Relaxed structures: P-3m1 Co2AlSi2(11-20) on P21/m Y2S3(10-1)

5 cells of Co2AlSi2(11-20) on 2 of Y2S3(10-1), with [1-10-1] along [010]; the film is strained by +1.2% and −2.6% in the plane and +0.6% along its normal. The learned potential PET-MAD placed the film on the substrate, for up to three pairs of terminations. DFT then relaxed up to 6 Å on each side of the interface, with the rest of the substrate held and the rest of the film rigid, and the same atoms of each slab alone.

The interface (30 Al, 60 Co, 72 S, 60 Si and 48 Y atoms), relaxed in r2SCAN+rVV10:
270
Lattice="-8.0295 0 0 -4.0147 -18.9253 0 0 0 44.8" pbc="T T F"
S -7.027 -10.72 6.848
S -3.013 -10.72 6.848
S -11.038 -15.993 6.982
S -7.023 -15.993 6.982
Y -7.027 -13.321 7.141
Y -3.012 -13.321 7.141
Y -9.037 -9.357 8.192
Y -5.022 -9.357 8.192
S -7.03 -7.564 8.528
S -3.015 -7.564 8.528
S -9.032 -13.448 8.676
S -5.017 -13.448 8.676
Y -9.031 -16.265 8.809
Y -5.016 -16.265 8.809
S -7.024 -2.815 9.682
S -3.009 -2.815 9.682
Y -7.029 -5.413 10.224
Y -3.015 -5.413 10.224
S -11.04 -15.445 10.542
S -7.025 -15.445 10.542
S -9.033 -10.669 10.561
S -5.018 -10.669 10.561
S -9.031 -18.299 10.744
S -5.016 -18.299 10.744
Y -5.016 -2.066 11.336
Y -1.002 -2.066 11.336
Y -9.033 -13.601 11.408
Y -5.019 -13.601 11.408
S -9.035 -4.754 11.767
S -5.02 -4.754 11.767
S -7.026 -7.419 12.125
S -3.011 -7.419 12.125
Y -7.025 -10.066 12.246
Y -3.01 -10.066 12.246
Y -11.039 -17.533 12.484
Y -7.024 -17.533 12.484
S -7.026 -12.706 12.885
S -3.011 -12.706 12.885
S -7.026 -1.361 13.244
S -3.011 -1.361 13.244
S -9.033 -15.564 13.289
S -5.018 -15.564 13.289
Y -9.033 -6.604 13.716
Y -5.018 -6.604 13.716
S -9.033 -9.498 14.137
S -5.018 -9.498 14.137
Y -11.04 -14.582 14.998
Y -7.026 -14.582 14.998
S -5.018 -4.109 15.034
S -1.004 -4.109 15.034
S -11.04 -17.533 15.289
S -7.026 -17.533 15.289
Y -7.026 -2.479 15.748
Y -3.011 -2.479 15.748
S -7.026 -6.842 15.819
S -3.011 -6.842 15.819
Y -7.026 -9.562 16.117
Y -3.011 -9.562 16.117
S -7.026 -12.182 16.313
S -3.011 -12.182 16.313
S -9.033 -14.838 16.826
S -5.018 -14.838 16.826
Y -9.033 -17.459 17.022
Y -5.018 -17.459 17.022
S -5.018 -1.253 17.319
S -1.004 -1.253 17.319
Y -9.033 -5.615 17.391
Y -5.018 -5.615 17.391
S -9.033 -9.487 17.85
S -5.018 -9.487 17.85
Y -9.033 -12.438 18.141
Y -5.018 -12.438 18.141
S -7.026 -3.986 18.105
S -3.011 -3.986 18.105
S -11.04 -17.522 19.002
S -7.026 -17.522 19.002
Y -7.026 -1.49 19.422
Y -3.011 -1.49 19.422
S -7.026 -11.456 19.85
S -3.011 -11.456 19.85
S -9.033 -6.734 19.894
S -5.018 -6.734 19.894
S -9.033 -14.424 20.201
S -5.016 -14.407 20.212
Y -9.039 -9.484 20.595
Y -5.03 -9.497 20.602
Y -4.966 -17.019 20.935
Y -9.021 -17.029 20.957
S -5.021 -0.757 21.043
S -1.013 -0.744 21.098
S -7.059 -3.423 21.332
S -2.992 -3.419 21.337
Y -7.04 -13.455 21.698
Y -2.998 -13.463 21.687
Y -7.031 -6.081 21.789
Y -3.013 -6.073 21.786
S -7.031 -8.726 22.322
S -3.03 -8.717 22.306
S -5.063 -11.594 22.531
S -9.059 -11.527 22.478
S -6.971 -16.505 22.644
S -11.008 -16.593 22.707
Y -5.02 -2.858 22.864
Y -1 -2.85 22.941
S -9.036 -5.414 23.498
S -5.022 -5.41 23.483
Y -3.084 -10.701 24.121
Y -7.092 -10.692 24.189
S -2.885 -13.5 24.348
S -7.152 -13.454 24.363
S -4.786 -0.926 24.682
Y -6.815 -18.097 24.834
S -0.764 -0.974 24.903
Y -10.761 -18.046 25.148
Y -5.011 -13.767 25.812
S -8.627 -16.381 25.904
S -9.182 -10.741 26.001
S -5.071 -10.539 25.963
S -4.846 -16.618 26.111
Y -9.04 -13.651 26.158
Al -1.148 -0.581 27.845
Al -6.842 -4.188 27.939
Co -3.849 -17.49 28.017
Co -9.131 -17.359 27.965
Al -7.55 -15.611 28.043
Co -5.827 -9.79 28.029
Al -4.432 -7.87 27.958
Al -10.198 -11.617 28.083
Co -8.591 -9.899 28.068
Si -7.176 -7.927 28.127
Co -2.912 -6.098 28.122
Co -8.35 -6.024 28.135
Si -1.573 -4.147 28.141
Co -5.346 -2.327 28.106
Co -2.747 -2.263 28.119
Si -6.481 -0.399 28.135
Co -6.212 -13.682 28.223
Co -3.488 -13.583 28.189
Si -9.686 -7.957 28.189
Si -4.092 -4.218 28.155
Si -3.968 -0.368 28.157
Si -10.464 -15.514 28.33
Si -4.856 -15.498 28.342
Si -7.279 -11.77 28.33
Si -4.841 -11.785 28.301
Al -10.455 -17.471 29.998
Si -7.757 -17.499 30.007
Si -5.181 -17.422 30.027
Co -8.969 -15.581 30.045
Si -4.499 -9.865 30.019
Si -9.948 -9.772 30.034
Al -7.25 -9.808 30.015
Co -5.745 -7.998 30.031
Si -6.931 -6.119 29.99
Si -4.343 -6.017 29.997
Si -1.327 -2.349 29.994
Si -6.765 -2.247 29.983
Co -7.95 -0.367 29.991
Co -2.541 -0.429 30.042
Co -6.328 -15.528 30.089
Si -10.134 -13.672 30.107
Si -7.59 -13.61 30.122
Al -4.845 -13.629 30.142
Co -3.362 -11.759 30.11
Co -8.751 -11.705 30.064
Co -3.116 -7.921 30.08
Al -1.623 -6.054 30.069
Co -8.15 -4.197 30.068
Co -5.542 -4.162 30.064
Al -4.049 -2.292 30.053
Co -3.756 -17.477 31.988
Co -9.138 -17.409 31.985
Al -7.658 -15.568 32.02
Si -4.929 -15.61 32.019
Si -10.38 -15.498 32.005
Co -6.187 -13.694 32.037
Co -3.5 -13.603 32.037
Si -7.33 -11.79 32.012
Al -10.055 -11.726 32.028
Si -4.754 -11.679 32.027
Co -8.574 -9.882 31.999
Co -5.926 -9.815 31.997
Al -4.446 -7.956 32.008
Si -1.716 -8.012 32.005
Si -7.154 -7.9 31.994
Co -2.962 -6.102 32.01
Co -8.321 -6.031 32.009
Al -6.847 -4.177 32.011
Si -4.131 -4.236 31.992
Si -1.534 -4.118 31.995
Co -5.372 -2.324 31.998
Co -2.705 -2.251 32.001
Si -6.543 -0.461 31.986
Al -1.217 -0.408 31.996
Si -3.944 -0.344 31.993
Si -7.746 -17.481 33.974
Al -10.463 -17.427 33.957
Si -5.145 -17.375 33.972
Co -8.986 -15.568 33.951
Co -6.317 -15.506 33.952
Si -10.155 -13.696 33.974
Si -7.554 -13.591 33.972
Al -4.842 -13.642 33.957
Co -3.365 -11.783 33.951
Co -8.726 -11.721 33.952
Al -7.251 -9.857 33.957
Si -4.534 -9.911 33.974
Si -9.962 -9.805 33.972
Co -5.774 -7.997 33.951
Co -3.105 -7.936 33.952
Si -6.943 -6.126 33.974
Al -1.631 -6.072 33.957
Si -4.342 -6.02 33.972
Co -8.183 -4.213 33.951
Co -5.514 -4.151 33.952
Al -4.04 -2.287 33.957
Si -1.322 -2.341 33.974
Si -6.751 -2.235 33.972
Co -7.923 -0.366 33.952
Co -2.562 -0.427 33.951
Co -9.145 -17.41 35.886
Co -3.753 -17.448 35.886
Al -7.654 -15.535 35.889
Co -6.162 -13.663 35.886
Co -3.524 -13.625 35.886
Al -10.063 -11.75 35.889
Co -8.57 -9.878 35.886
Co -5.933 -9.84 35.886
Al -4.442 -7.965 35.889
Co -8.342 -6.055 35.886
Co -2.95 -6.093 35.886
Al -6.851 -4.18 35.889
Co -5.359 -2.308 35.886
Co -2.721 -2.27 35.886
Al -1.23 -0.395 35.889
Si -4.93 -15.572 35.968
Si -10.372 -15.498 35.964
Si -7.339 -11.787 35.968
Si -4.752 -11.713 35.964
Si -1.718 -8.002 35.968
Si -7.161 -7.928 35.964
Si -4.127 -4.217 35.968
Si -1.54 -4.143 35.964
Si -6.536 -0.432 35.968
Si -3.949 -0.357 35.964
Si -7.692 -17.455 37.801
Si -5.207 -17.397 37.801
Co -8.957 -15.583 37.807
Co -6.349 -15.484 37.807
Si -10.101 -13.67 37.801
Si -7.616 -13.612 37.801
Co -3.337 -11.798 37.807
Co -8.758 -11.699 37.807
Si -4.48 -9.885 37.801
Si -10.025 -9.827 37.801
Co -5.746 -8.013 37.807
Co -3.137 -7.914 37.807
Si -6.889 -6.1 37.801
Si -4.404 -6.042 37.801
Co -8.155 -4.228 37.807
Co -5.546 -4.129 37.807
Si -6.813 -2.257 37.801
Si -1.268 -2.315 37.801
Co -2.534 -0.443 37.807
Co -7.955 -0.344 37.807
Al -10.466 -17.427 37.998
Al -4.845 -13.642 37.998
Al -7.254 -9.857 37.998
Al -1.633 -6.072 37.998
Al -4.042 -2.287 37.998

The strained slab of P-3m1 Co2AlSi2(11-20) alone (30 Al, 60 Co and 60 Si atoms), relaxed in r2SCAN+rVV10:
150
Lattice="-8.0295 0 0 -4.0147 -18.9253 0 0 0 23.04" pbc="T T F"
Al -7.66 -15.552 6.514
Al -10.069 -11.767 6.515
Al -4.448 -7.982 6.514
Al -6.857 -4.197 6.514
Al -1.236 -0.411 6.515
Co -3.736 -17.494 6.676
Co -9.176 -17.395 6.675
Si -4.896 -15.592 6.691
Si -10.425 -15.513 6.691
Co -6.145 -13.71 6.675
Co -3.555 -13.61 6.675
Si -7.304 -11.807 6.692
Si -4.805 -11.728 6.692
Co -8.554 -9.925 6.675
Co -5.964 -9.825 6.675
Si -9.713 -8.022 6.692
Si -7.214 -7.943 6.692
Co -2.933 -6.139 6.675
Co -8.373 -6.04 6.675
Si -4.092 -4.237 6.692
Si -1.593 -4.158 6.692
Co -5.342 -2.354 6.676
Co -2.752 -2.255 6.675
Si -6.501 -0.452 6.692
Si -4.002 -0.372 6.692
Si -7.75 -17.485 8.536
Si -5.161 -17.406 8.536
Si -10.159 -13.7 8.536
Si -7.57 -13.62 8.536
Si -4.539 -9.915 8.536
Si -9.978 -9.835 8.537
Si -6.947 -6.13 8.536
Si -4.358 -6.05 8.536
Si -6.767 -2.265 8.537
Si -1.327 -2.345 8.536
Al -10.47 -17.446 8.604
Co -8.974 -15.568 8.612
Co -6.346 -15.538 8.612
Al -4.85 -13.66 8.604
Co -8.755 -11.753 8.612
Co -3.353 -11.783 8.612
Al -7.258 -9.875 8.604
Co -5.762 -7.998 8.612
Co -3.135 -7.968 8.612
Al -1.638 -6.09 8.604
Co -8.171 -4.213 8.612
Co -5.543 -4.183 8.612
Al -4.046 -2.305 8.604
Co -7.952 -0.398 8.612
Co -2.55 -0.428 8.612
Co -3.772 -17.484 10.541
Co -9.138 -17.408 10.542
Al -7.66 -15.553 10.549
Si -4.941 -15.614 10.534
Si -10.378 -15.492 10.535
Co -6.181 -13.699 10.542
Co -3.518 -13.623 10.541
Al -10.068 -11.768 10.549
Si -7.35 -11.829 10.534
Si -4.758 -11.707 10.535
Co -8.59 -9.914 10.542
Co -5.927 -9.838 10.542
Al -4.448 -7.983 10.549
Si -1.729 -8.044 10.534
Si -7.166 -7.922 10.535
Co -8.335 -6.053 10.542
Co -2.969 -6.129 10.542
Si -4.138 -4.259 10.534
Al -6.856 -4.198 10.55
Si -1.546 -4.136 10.535
Co -5.378 -2.344 10.542
Co -2.715 -2.267 10.542
Si -6.547 -0.474 10.534
Si -3.954 -0.351 10.535
Al -1.236 -0.413 10.549
Si -7.754 -17.498 12.509
Al -10.471 -17.445 12.492
Si -5.153 -17.393 12.507
Co -8.994 -15.585 12.486
Co -6.325 -15.524 12.487
Si -10.162 -13.713 12.509
Al -4.85 -13.66 12.492
Si -7.562 -13.608 12.507
Co -3.373 -11.8 12.486
Co -8.734 -11.739 12.487
Al -7.259 -9.875 12.492
Si -4.542 -9.928 12.509
Si -9.97 -9.823 12.507
Co -5.782 -8.015 12.486
Co -3.113 -7.954 12.487
Si -6.951 -6.143 12.509
Al -1.639 -6.09 12.492
Si -4.35 -6.038 12.507
Co -8.191 -4.23 12.486
Co -5.522 -4.169 12.487
Si -1.33 -2.358 12.509
Si -6.759 -2.253 12.507
Al -4.048 -2.305 12.492
Co -7.931 -0.384 12.487
Co -2.57 -0.445 12.486
Co -3.761 -17.466 14.421
Co -9.153 -17.427 14.421
Al -7.662 -15.553 14.424
Co -6.17 -13.681 14.421
Co -3.532 -13.642 14.421
Al -10.071 -11.768 14.424
Co -8.579 -9.896 14.421
Co -5.941 -9.857 14.421
Al -4.45 -7.983 14.424
Co -8.35 -6.072 14.421
Co -2.958 -6.111 14.421
Al -6.859 -4.197 14.424
Co -5.367 -2.326 14.421
Co -2.729 -2.287 14.421
Al -1.238 -0.412 14.424
Si -4.938 -15.59 14.503
Si -10.38 -15.515 14.499
Si -7.347 -11.805 14.503
Si -4.76 -11.73 14.499
Si -1.726 -8.02 14.503
Si -7.169 -7.945 14.499
Si -4.135 -4.235 14.503
Si -1.548 -4.16 14.499
Si -6.544 -0.45 14.503
Si -3.957 -0.375 14.499
Si -7.7 -17.472 16.336
Si -5.215 -17.415 16.336
Co -8.965 -15.601 16.343
Co -6.357 -15.501 16.343
Si -10.109 -13.687 16.336
Si -7.624 -13.63 16.336
Co -3.345 -11.815 16.343
Co -8.766 -11.716 16.343
Si -4.488 -9.902 16.336
Si -10.033 -9.845 16.336
Co -5.754 -8.03 16.343
Co -3.145 -7.931 16.343
Si -6.897 -6.117 16.336
Si -4.412 -6.06 16.336
Co -8.162 -4.245 16.343
Co -5.554 -4.146 16.343
Si -6.821 -2.275 16.336
Si -1.276 -2.332 16.336
Co -2.542 -0.46 16.343
Co -7.963 -0.361 16.343
Al -10.474 -17.445 16.534
Al -4.853 -13.659 16.534
Al -7.262 -9.874 16.534
Al -1.641 -6.089 16.534
Al -4.05 -2.304 16.534

The interface (30 Al, 60 Co, 72 S, 60 Si and 48 Y atoms), relaxed in r2SCAN+rVV10:
270
Lattice="-8.0295 0 0 -4.0147 -18.9253 0 0 0 46.08" pbc="T T F"
S -9.035 -10.332 6.599
S -5.021 -10.332 6.599
Y -9.039 -12.702 7.827
Y -5.024 -12.702 7.827
Y -7.028 -9.392 8.111
Y -3.014 -9.392 8.111
S -7.027 -6.716 8.168
S -3.012 -6.716 8.168
S -9.035 -14.981 9.015
S -5.02 -14.981 9.015
S -7.031 -11.968 9.208
S -3.016 -11.968 9.208
Y -9.034 -6.372 9.859
Y -5.019 -6.372 9.859
S -9.034 -9.131 10.143
S -5.02 -9.131 10.143
Y -11.041 -14.387 10.794
Y -7.027 -14.387 10.794
S -5.018 -3.838 10.945
S -1.003 -3.838 10.945
S -11.041 -18.438 11.32
S -7.026 -18.438 11.32
S -7.027 -6.739 11.936
S -3.012 -6.739 11.936
Y -7.026 -2.244 11.876
Y -3.011 -2.244 11.876
Y -7.026 -9.493 12.115
Y -3.012 -9.493 12.115
S -7.025 -12.16 12.392
S -3.01 -12.16 12.392
S -9.033 -14.965 12.588
S -5.018 -14.965 12.588
Y -9.033 -17.645 12.919
Y -5.018 -17.645 12.919
Y -9.033 -5.552 13.467
Y -5.019 -5.552 13.467
S -5.02 -1.345 13.56
S -1.005 -1.345 13.56
S -9.033 -9.487 13.876
S -5.018 -9.487 13.876
S -7.026 -3.986 14.131
S -3.011 -3.986 14.131
Y -9.033 -12.438 14.167
Y -5.018 -12.438 14.167
S -11.04 -17.522 15.028
S -7.026 -17.522 15.028
Y -7.026 -1.49 15.448
Y -3.011 -1.49 15.448
S -7.026 -11.456 15.876
S -3.011 -11.456 15.876
S -9.033 -6.734 15.921
S -5.018 -6.734 15.921
S -9.033 -14.314 16.28
S -5.018 -14.314 16.28
Y -9.033 -9.575 16.651
Y -5.018 -9.575 16.651
Y -9.033 -16.913 16.952
Y -5.018 -16.913 16.952
S -5.018 -0.693 17.049
S -1.004 -0.693 17.049
S -7.026 -3.354 17.478
S -3.011 -3.354 17.478
Y -7.026 -6.059 17.575
Y -3.011 -6.059 17.575
Y -7.026 -13.398 17.876
Y -3.011 -13.398 17.876
S -7.026 -8.659 18.247
S -3.011 -8.659 18.247
S -11.04 -16.238 18.606
S -7.026 -16.238 18.606
S -9.033 -11.517 18.651
S -5.018 -11.517 18.651
Y -5.018 -2.557 19.079
Y -1.004 -2.557 19.079
S -9.033 -5.45 19.499
S -5.018 -5.45 19.499
Y -7.026 -10.535 20.36
Y -3.011 -10.535 20.36
S -5.018 -0.062 20.396
S -1.004 -0.062 20.396
S -7.026 -13.486 20.651
S -3.011 -13.486 20.651
S -7.026 -2.704 20.987
S -3.011 -2.703 20.986
Y -11.04 -17.436 21.057
Y -7.025 -17.435 21.058
Y -7.029 -5.349 21.62
Y -3.01 -5.346 21.619
S -7.041 -8.041 21.872
S -3.008 -8.037 21.872
S -9.035 -10.844 22.182
S -5.017 -10.843 22.168
Y -5.02 -13.48 22.317
Y -9.036 -13.474 22.373
S -9.033 -16.235 22.611
S -5.017 -16.227 22.621
Y -5.019 -1.825 22.665
Y -1.003 -1.822 22.666
S -5.019 -4.531 23.216
S -1.005 -4.521 23.217
S -7.024 -0.193 23.605
S -3.012 -0.196 23.605
Y -9.048 -8.592 23.747
Y -5.023 -8.56 23.728
S -7.094 -13.792 24.325
S -2.963 -13.771 24.328
Y -11.02 -16.574 24.649
Y -7.034 -16.581 24.657
S -3.018 -7.772 25.394
S -7.042 -7.717 25.374
S -5.082 -10.739 25.499
S -9.017 -10.799 25.61
Y -5.042 -13.463 26.009
S -9.026 -16.195 26.371
S -5.006 -16.171 26.375
Y -9.057 -13.443 26.473
Y -3.047 -9.832 26.952
Y -7.026 -9.694 26.982
S -3.261 -12.704 27.747
S -6.847 -12.578 27.711
Al -8.671 -7.698 29.439
Al -3.816 -15.414 29.486
Al -3.048 -3.95 29.456
Al -5.471 -0.188 29.47
Co -7.984 -17.259 29.628
Co -5.364 -17.162 29.593
Co -10.44 -13.508 29.597
Co -7.761 -13.395 29.593
Al -6.228 -11.446 29.592
Co -4.764 -9.634 29.614
Co -2.118 -9.562 29.633
Si -5.908 -7.748 29.608
Si -3.397 -7.686 29.634
Co -7.146 -5.873 29.623
Co -4.556 -5.787 29.627
Si -8.32 -3.987 29.639
Si -5.812 -3.908 29.644
Co -1.539 -2.109 29.626
Co -6.98 -2.016 29.63
Si -2.716 -0.222 29.635
Si -9.124 -15.336 29.677
Si -0.2 -0.142 29.657
Si -6.656 -15.322 29.76
Si -9.038 -11.471 29.817
Si -3.45 -11.463 29.761
Si -3.947 -17.254 31.508
Si -9.393 -17.161 31.503
Si -6.362 -13.467 31.527
Si -3.777 -13.387 31.537
Co -4.918 -11.487 31.549
Si -6.154 -9.553 31.547
Si -3.137 -5.875 31.495
Si -8.575 -5.79 31.486
Si -5.556 -2.104 31.495
Si -2.963 -2.015 31.491
Al -6.656 -17.239 31.555
Co -10.568 -15.276 31.563
Co -5.173 -15.34 31.557
Al -9.062 -13.442 31.555
Co -7.576 -11.545 31.555
Si -8.729 -9.635 31.567
Al -3.452 -9.567 31.58
Co -7.352 -7.704 31.566
Co -1.943 -7.739 31.552
Al -5.856 -5.829 31.557
Co -4.358 -3.962 31.568
Co -1.735 -3.926 31.566
Al -8.273 -2.058 31.562
Co -6.777 -0.189 31.573
Co -4.156 -0.153 31.568
Co -7.996 -17.237 33.5
Co -5.333 -17.163 33.502
Si -9.165 -15.366 33.499
Si -6.578 -15.253 33.497
Al -3.853 -15.31 33.509
Co -10.401 -13.447 33.507
Co -7.734 -13.369 33.504
Si -3.526 -11.569 33.501
Si -8.981 -11.46 33.508
Al -6.253 -11.52 33.507
Co -4.778 -9.664 33.504
Co -2.112 -9.577 33.512
Si -5.942 -7.78 33.498
Al -8.67 -7.712 33.509
Si -3.348 -7.658 33.497
Co -7.188 -5.872 33.501
Co -4.528 -5.8 33.502
Si -8.362 -4.008 33.492
Si -5.767 -3.885 33.494
Al -3.047 -3.949 33.508
Co -1.572 -2.094 33.502
Co -6.939 -2.017 33.503
Al -5.462 -0.164 33.512
Si -2.745 -0.229 33.499
Si -0.151 -0.107 33.498
Co -10.547 -15.271 35.45
Co -5.186 -15.333 35.449
Co -7.595 -11.548 35.449
Co -4.926 -11.486 35.45
Co -1.974 -7.763 35.449
Co -7.335 -7.701 35.45
Co -4.383 -3.977 35.449
Co -1.714 -3.916 35.45
Co -6.792 -0.192 35.449
Co -4.123 -0.131 35.45
Al -6.663 -17.192 35.454
Si -3.946 -17.246 35.471
Si -9.374 -17.14 35.469
Si -6.355 -13.461 35.471
Al -9.072 -13.407 35.454
Si -3.754 -13.355 35.469
Si -8.764 -9.676 35.471
Si -6.163 -9.57 35.469
Al -3.451 -9.622 35.454
Si -3.143 -5.891 35.471
Si -8.572 -5.785 35.469
Al -5.86 -5.837 35.454
Al -8.269 -2.052 35.454
Si -5.552 -2.106 35.471
Si -2.951 -2 35.469
Co -7.982 -17.213 37.383
Co -5.345 -17.175 37.383
Al -3.854 -15.3 37.386
Co -10.391 -13.428 37.383
Co -7.754 -13.39 37.383
Al -6.263 -11.515 37.386
Co -4.771 -9.643 37.383
Co -2.133 -9.605 37.383
Al -8.672 -7.73 37.386
Co -7.179 -5.858 37.383
Co -4.542 -5.82 37.383
Al -3.051 -3.945 37.386
Co -1.559 -2.073 37.383
Co -6.951 -2.035 37.383
Al -5.46 -0.16 37.386
Si -9.159 -15.337 37.465
Si -6.572 -15.263 37.461
Si -3.539 -11.552 37.465
Si -8.981 -11.478 37.461
Si -5.948 -7.767 37.465
Si -3.361 -7.693 37.461
Si -8.357 -3.982 37.465
Si -5.77 -3.908 37.461
Si -2.736 -0.197 37.465
Si -0.149 -0.122 37.461
Si -9.437 -17.162 39.298
Si -3.892 -17.22 39.298
Co -5.158 -15.348 39.305
Co -10.578 -15.249 39.305
Si -6.301 -13.435 39.298
Si -3.816 -13.377 39.298
Co -7.566 -11.563 39.305
Co -4.958 -11.464 39.305
Si -8.71 -9.65 39.298
Si -6.225 -9.592 39.298
Co -1.946 -7.778 39.305
Co -7.367 -7.679 39.305
Si -3.089 -5.865 39.298
Si -8.634 -5.807 39.298
Co -4.355 -3.993 39.305
Co -1.746 -3.894 39.305
Si -5.498 -2.08 39.298
Si -3.013 -2.022 39.298
Co -6.763 -0.208 39.305
Co -4.155 -0.109 39.305
Al -6.666 -17.192 39.496
Al -9.075 -13.407 39.496
Al -3.454 -9.622 39.496
Al -5.863 -5.837 39.496
Al -8.272 -2.052 39.496
